Relaxed crystal structures

AlO(NO3) (Cmcm), relaxed in r2SCAN+rVV10:
{"group": "Cmcm", "cell": {"a": 2.763, "b": 15.671, "c": 5.308}, "sites": [["Al", "4a", 0, 0, 0], ["N", "4c", 0, 0.1617, 0.25], ["O", "4c", 0, 0.2377, 0.25], ["O", "4c", 0, 0.4898, 0.25], ["O", "8f", 0, 0.1198, 0.0411]]}

AlO(NO3) (Pca21), relaxed in r2SCAN+rVV10:
{"group": "Pca2_1", "cell": {"a": 6.474, "b": 7.72, "c": 5.037}, "sites": [["Al", "4a", 0.1191, -0.0212, 0], ["O", "4a", 0.1266, -0.0378, 0.3547], ["O", "4a", 0.1607, 0.2284, 0.0588], ["O", "4a", -0.0811, 0.2504, 0.368], ["N", "4a", 0.0614, 0.3221, 0.2266], ["O", "4a", 0.0976, 0.4726, 0.2474]]}

AlO(NO3) (Cmme), relaxed in r2SCAN+rVV10:
{"group": "Cmme", "cell": {"a": 5.443, "b": 5.272, "c": 8.696}, "sites": [["Al", "4c", 0, 0, 0], ["O", "4e", 0.25, 0.25, 0], ["O", "8m", 0, 0.0373, 0.2182], ["N", "4g", 0, 0.25, 0.2929], ["O", "4g", 0, 0.25, 0.4293]]}

AlO(NO3) (Cm), relaxed in r2SCAN+rVV10:
{"group": "Cm", "cell": {"a": 9.634, "b": 5.582, "c": 28.117, "beta": 83.36}, "sites": [["Al", "2a", 0, 0, 0], ["Al", "2a", -0.1969, 0, 0.0855], ["Al", "2a", 0.1969, 0, -0.0868], ["Al", "4b", 0.0536, 0.2517, 0.0865], ["Al", "4b", -0.0548, 0.2521, -0.0867], ["Al", "2a", 0.3264, 0, 0.0195], ["Al", "2a", -0.327, 0, -0.0204], ["Al", "2a", 0.2853, 0, 0.1387], ["Al", "2a", -0.2859, 0, -0.1412], ["O", "2a", 0.143, 0, 0.0417], ["O", "2a", -0.1441, 0, -0.0383], ["O", "4b", -0.0932, 0.2363, 0.0418], ["O", "4b", 0.0908, 0.2354, -0.0387], ["O", "2a", 0.4622, 0, 0.1198], ["O", "2a", -0.4616, 0, -0.117], ["O", "4b", 0.2082, 0.2552, 0.1186], ["O", "4b", -0.2117, 0.2493, -0.1155], ["O", "2a", 0.6498, 0, 0.0459], ["O", "2a", -0.6512, 0, -0.0443], ["O", "2a", -0.0394, 0, 0.1155], ["O", "2a", 0.0376, 0, -0.1134], ["O", "2a", 0.2458, 0, 0.2054], ["N", "2a", 0.1105, 0, 0.2225], ["O", "4b", 0.0534, 0.1939, 0.2304], ["O", "2a", -0.2401, 0, -0.204], ["N", "2a", -0.099, 0, -0.2183], ["O", "4b", -0.0439, 0.1943, -0.2244], ["N", "2a", 0.0648, 0, 0.3404], ["O", "2a", -0.0656, 0, 0.3415], ["O", "4b", 0.1303, 0.1947, 0.3397], ["N", "2a", 0.0275, 0, 0.4502], ["O", "2a", 0.1579, 0, 0.4499], ["O", "4b", -0.0378, 0.1947, 0.4503], ["N", "2a", -0.0101, 0, 0.5602], ["O", "2a", -0.1404, 0, 0.5604], ["O", "4b", 0.0551, 0.1947, 0.5601], ["N", "2a", -0.0472, 0, 0.6696], ["O", "2a", 0.0828, 0, 0.6692], ["O", "4b", -0.1126, 0.1944, 0.6699], ["N", "2a", -0.227, 0, 0.2347], ["O", "2a", -0.2425, 0, 0.2751], ["O", "2a", -0.2076, 0, 0.1944], ["N", "2a", 0.3976, 0, 0.344], ["O", "2a", 0.3845, 0, 0.384], ["O", "2a", 0.4104, 0, 0.3038], ["N", "2a", -0.3075, 0, 0.454], ["O", "2a", -0.3209, 0, 0.4939], ["O", "2a", -0.2941, 0, 0.4139], ["N", "2a", 0.3224, 0, 0.5639], ["O", "2a", 0.309, 0, 0.6039], ["O", "2a", 0.3359, 0, 0.5238], ["N", "2a", -0.3822, 0, 0.6757], ["O", "2a", -0.3943, 0, 0.7155], ["O", "2a", -0.3701, 0, 0.6356]]}

MgAl10O16(NO2)6(NO3)6 (C2/m), no spin, relaxed in r2SCAN+rVV10:
{"group": "C2/m", "cell": {"a": 9.648, "b": 5.612, "c": 28.262, "beta": 83.07}, "sites": [["Mg", "2a", 0, 0, 0], ["Al", "4i", -0.1972, 0, 0.0839], ["Al", "8j", 0.0516, 0.2507, 0.0856], ["Al", "4i", 0.3259, 0, 0.0206], ["Al", "4i", 0.284, 0, 0.1356], ["O", "4i", 0.1468, 0, 0.0439], ["O", "8j", -0.097, 0.2437, 0.0435], ["O", "4i", 0.4621, 0, 0.1199], ["O", "8j", 0.2052, 0.2588, 0.1188], ["O", "4i", 0.6497, 0, 0.0447], ["O", "4i", -0.0418, 0, 0.1154], ["O", "4i", 0.2411, 0, 0.2036], ["N", "4i", 0.1063, 0, 0.2199], ["O", "8j", 0.0481, 0.1929, 0.2275], ["N", "4i", 0.0589, 0, 0.3363], ["O", "4i", -0.0713, 0, 0.3375], ["O", "8j", 0.1244, 0.1937, 0.3356], ["N", "4i", 0.0196, 0, 0.4452], ["O", "4i", 0.1498, 0, 0.4449], ["O", "8j", -0.0456, 0.1937, 0.4454], ["N", "4i", -0.235, 0, 0.2272], ["O", "4i", -0.2466, 0, 0.2676], ["O", "4i", -0.2184, 0, 0.1873], ["N", "4i", 0.3927, 0, 0.3355], ["O", "4i", 0.3795, 0, 0.3753], ["O", "4i", 0.4061, 0, 0.2956], ["N", "4i", -0.3142, 0, 0.4453], ["O", "4i", -0.3282, 0, 0.4851], ["O", "4i", -0.3003, 0, 0.4054]]}

AlO(NO3) (C2), relaxed in r2SCAN+rVV10:
{"group": "C2", "cell": {"a": 8.278, "b": 4.836, "c": 41.317, "beta": 85.54}, "sites": [["Al", "4c", 0.3259, 0.0482, 0.0202], ["Al", "4c", -0.0136, 0.0471, 0.0321], ["Al", "4c", 0.1368, 0.5473, 0.0721], ["Al", "4c", 0.2985, 0.0425, 0.0846], ["Al", "4c", -0.0378, 0.0309, 0.1243], ["Al", "4c", 0.0991, 0.5, 0.1362], ["O", "2a", 0, 0.3534, 0], ["O", "4c", 0.1531, -0.1047, 0.0001], ["O", "4c", 0.3114, -0.2615, 0.0519], ["O", "4c", 0.1606, 0.1984, 0.0527], ["O", "4c", 0.4646, 0.2023, 0.0521], ["O", "4c", 0.1297, 0.8356, 0.1046], ["O", "4c", 0.2813, 0.388, 0.107], ["O", "4c", -0.0289, 0.387, 0.1021], ["O", "4c", 0.044, 0.2003, 0.1552], ["O", "4c", -0.0707, -0.2745, 0.1579], ["O", "4c", 0.1716, -0.3134, 0.1736], ["N", "4c", 0.0279, -0.2328, 0.1824], ["O", "4c", -0.0203, -0.1526, 0.208], ["O", "4c", 0.0248, 0.3071, 0.263], ["N", "4c", 0.0757, 0.4052, 0.2981], ["N", "4c", -0.1209, 0.4452, 0.2569], ["O", "4c", 0.1539, 0.6082, 0.2969], ["O", "4c", -0.1684, 0.6187, 0.2763], ["O", "4c", 0.0277, 0.2497, 0.3185], ["O", "4c", -0.1751, 0.3664, 0.2327], ["O", "4c", 0.0591, 0.7179, 0.3735], ["N", "4c", 0.1087, 0.8155, 0.4087], ["N", "4c", -0.0878, 0.8516, 0.3675], ["O", "4c", 0.1862, 0.0194, 0.4078], ["O", "4c", -0.1344, 0.0306, 0.3862], ["O", "4c", 0.0609, 0.6585, 0.4289], ["O", "4c", -0.1444, 0.7631, 0.3439], ["O", "2b", 0, 0.1235, 0.5], ["N", "4c", 0.0984, 0.2914, 0.5221], ["O", "4c", 0.1426, 0.5121, 0.5125], ["O", "4c", 0.1212, 0.1608, 0.5456]]}

AlO(NO3) (P-1), relaxed in r2SCAN+rVV10:
{"group": "P-1", "cell": {"a": 5.568, "b": 5.553, "c": 30.087, "alpha": 93.13, "beta": 88.12, "gamma": 119.01}, "sites": [["Al", "2i", -0.1628, -0.2996, 0.0731], ["Al", "2i", 0.3105, 0.1751, 0.0725], ["Al", "2i", -0.1659, 0.1751, 0.0721], ["Al", "2i", 0.332, 0.669, 0.0187], ["Al", "2i", 0.3185, 0.7055, 0.1281], ["Al", "2i", 0.6467, 0.3589, 0.1515], ["O", "2i", 0.1642, 0.3487, 0.042], ["O", "2i", -0.3411, -0.1618, 0.0413], ["O", "2i", 0.1641, -0.1599, 0.0415], ["O", "2i", 0.6614, 0.3456, 0.0419], ["O", "2i", 0.5102, 0.0556, 0.1112], ["O", "2i", -0.0393, 0.5181, 0.1138], ["O", "2i", 0.4983, 0.5156, 0.1162], ["O", "2i", -0.0074, 0.0264, 0.1047], ["O", "2i", 0.8242, 0.2369, 0.1925], ["O", "2i", 0.3126, 0.1436, 0.1869], ["N", "2i", 0.8468, 0.4278, 0.2216], ["O", "2i", 0.92, 0.4473, 0.2586], ["O", "2i", 0.7762, 0.5959, 0.2043], ["O", "2i", 0.3278, 0.754, 0.1887], ["N", "2i", 0.3182, 0.9619, 0.2103], ["O", "2i", 0.3144, 0.9719, 0.2497], ["N", "2i", 0.0079, 0.455, 0.3473], ["O", "2i", 0.1341, 0.7135, 0.3477], ["O", "2i", -0.2504, 0.3275, 0.3478], ["O", "2i", 0.1386, 0.3237, 0.3458], ["N", "2i", -0.3244, -0.2065, 0.347], ["O", "2i", -0.3277, -0.1979, 0.3841], ["O", "2i", -0.3234, -0.2168, 0.3098], ["N", "2i", 0.0031, 0.4857, 0.4488], ["O", "2i", -0.1238, 0.227, 0.4486], ["O", "2i", 0.2611, 0.6127, 0.4486], ["O", "2i", -0.1274, 0.617, 0.4491], ["N", "2i", 0.3369, 0.1516, 0.4486], ["O", "2i", 0.3358, 0.1616, 0.4859], ["O", "2i", 0.3389, 0.1411, 0.4114]]}

AlO(NO3) (P2/c), relaxed in r2SCAN+rVV10:
{"group": "P2/c", "cell": {"a": 5.339, "b": 8.306, "c": 5.678, "beta": 92.56}, "sites": [["Al", "2a", 0, 0, 0], ["Al", "2f", 0.5, 0.1204, 0.25], ["O", "4g", 0.2273, 0.0125, 0.268], ["O", "4g", 0.0335, 0.2445, -0.0145], ["O", "4g", 0.4493, 0.2565, 0.0065], ["N", "4g", 0.2313, 0.3239, -0.0481], ["O", "4g", 0.23, 0.4561, -0.1279]]}

AlO(NO3) (Pcca), relaxed in r2SCAN+rVV10:
{"group": "Pcca", "cell": {"a": 10.638, "b": 8.449, "c": 5.643}, "sites": [["Al", "4d", 0.25, 0, -0.0287], ["Al", "4c", 0, 0.1222, 0.25], ["O", "8f", -0.1362, 0.0141, 0.2811], ["O", "8f", -0.2318, 0.243, -0.0037], ["O", "8f", -0.0234, 0.2554, 0.0071], ["N", "8f", -0.1322, 0.318, -0.0531], ["O", "8f", -0.1313, 0.4413, -0.154]]}

AlO(NO3) (P-1), relaxed in r2SCAN+rVV10:
{"group": "P-1", "cell": {"a": 5.38, "b": 5.766, "c": 8.475, "alpha": 74.68, "beta": 91.86, "gamma": 89.54}, "sites": [["Al", "1a", 0, 0, 0], ["Al", "1c", 0, 0.5, 0], ["Al", "2i", 0.4924, 0.2075, 0.115], ["O", "2i", 0.224, 0.2498, -0.0081], ["O", "2i", 0.7777, 0.2399, 0.0296], ["O", "2i", 0.0367, -0.1081, 0.2471], ["O", "2i", 0.0498, 0.4161, 0.2414], ["O", "2i", 0.4452, -0.0783, 0.2609], ["O", "2i", 0.4614, 0.4023, 0.2501], ["N", "2i", 0.2287, -0.0979, 0.334], ["N", "2i", 0.2514, 0.4107, 0.3239], ["O", "2i", 0.2254, -0.1117, 0.4766], ["O", "2i", 0.2567, 0.4145, 0.4637]]}

AlO(NO3) (P21/c), relaxed in r2SCAN+rVV10:
{"group": "P2_1/c", "cell": {"a": 7.51, "b": 6.317, "c": 5.637, "beta": 87.3}, "sites": [["Al", "4e", -0.0154, 0.1207, 0.1907], ["O", "4e", -0.0452, 0.3447, 0.3793], ["O", "4e", 0.2404, 0.1724, 0.1739], ["O", "4e", 0.2261, 0.5218, 0.1466], ["N", "4e", 0.319, 0.3525, 0.1804], ["O", "4e", 0.4752, 0.3638, 0.206]]}

AlO(NO3) (Pca21), relaxed in r2SCAN+rVV10:
{"group": "Pca2_1", "cell": {"a": 5.289, "b": 9.872, "c": 4.892}, "sites": [["Al", "4a", 0.0748, 0.09, 0], ["O", "4a", 0.127, 0.0414, 0.3517], ["O", "4a", -0.0945, 0.2144, -0.2435], ["N", "4a", -0.0297, 0.3204, -0.099], ["O", "4a", 0.108, 0.2828, 0.1034], ["O", "4a", -0.093, 0.4323, -0.1489]]}

AlO(NO3) (Pmn21), no spin, relaxed in r2SCAN+rVV10:
{"group": "Pmn2_1", "cell": {"a": 3.078, "b": 8.844, "c": 4.773}, "sites": [["Al", "2a", 0, 0.0795, 0], ["O", "2a", 0, -0.0108, 0.3529], ["O", "2a", 0, 0.2694, 0.1653], ["O", "2a", 0, 0.2565, -0.2808], ["N", "2a", 0, 0.3464, -0.073], ["O", "2a", 0, 0.4803, -0.0813]]}

AlO(NO3) (Pca21), relaxed in r2SCAN+rVV10:
{"group": "Pca2_1", "cell": {"a": 5.633, "b": 9.003, "c": 4.952}, "sites": [["Al", "4a", 0.0874, 0.0864, 0], ["O", "4a", 0.1409, 0.0204, 0.3397], ["O", "4a", 0.1065, 0.2621, -0.2296], ["N", "4a", -0.0352, 0.3358, -0.0717], ["O", "4a", -0.0995, 0.2529, 0.1282], ["O", "4a", -0.0961, 0.4597, -0.1062]]}

AlO(NO3) (P63), relaxed in r2SCAN+rVV10:
{"group": "P6_3", "cell": {"a": 10.895, "c": 4.725}, "sites": [["Al", "6c", 0.183, 0.0278, 0], ["O", "6c", 0.1539, 0.0236, 0.3731], ["O", "6c", 0.3787, 0.1637, -0.0651], ["O", "6c", 0.2971, -0.0591, -0.0718], ["N", "6c", 0.4106, 0.0643, -0.0914], ["O", "6c", 0.5266, 0.0842, -0.1278]]}

AlO(NO3) (Pbca), relaxed in r2SCAN+rVV10:
{"group": "Pbca", "cell": {"a": 18.156, "b": 5.628, "c": 4.948}, "sites": [["Al", "8c", -0.2071, 0.0871, -0.1381], ["O", "8c", -0.2399, 0.1412, 0.2018], ["O", "8c", -0.1202, 0.1041, -0.371], ["N", "8c", -0.0832, -0.0336, -0.21], ["O", "8c", -0.1241, -0.0965, -0.0085], ["O", "8c", -0.0215, -0.0923, -0.2427]]}

AlO(NO3) (P21/c), relaxed in r2SCAN+rVV10:
{"group": "P2_1/c", "cell": {"a": 9.639, "b": 5.133, "c": 5.489, "beta": 84.89}, "sites": [["Al", "4e", 0.0924, 0.0757, 0.154], ["O", "4e", 0.0407, 0.1705, -0.1429], ["O", "4e", 0.2898, 0.1148, 0.0749], ["O", "4e", 0.2044, -0.1211, 0.3705], ["N", "4e", 0.3189, -0.0402, 0.249], ["O", "4e", 0.432, -0.1017, 0.293]]}

AlO(NO3) (Pbca), relaxed in r2SCAN+rVV10:
{"group": "Pbca", "cell": {"a": 5.141, "b": 5.485, "c": 19.243}, "sites": [["Al", "8c", 0.0759, 0.1686, 0.0461], ["N", "8c", 0.0396, 0.7017, 0.8409], ["O", "8c", 0.1007, 0.6408, 0.7843], ["O", "8c", 0.1144, 0.119, 0.1444], ["O", "8c", 0.1199, 0.5969, 0.8978], ["O", "8c", 0.1707, 0.6365, 0.5202]]}
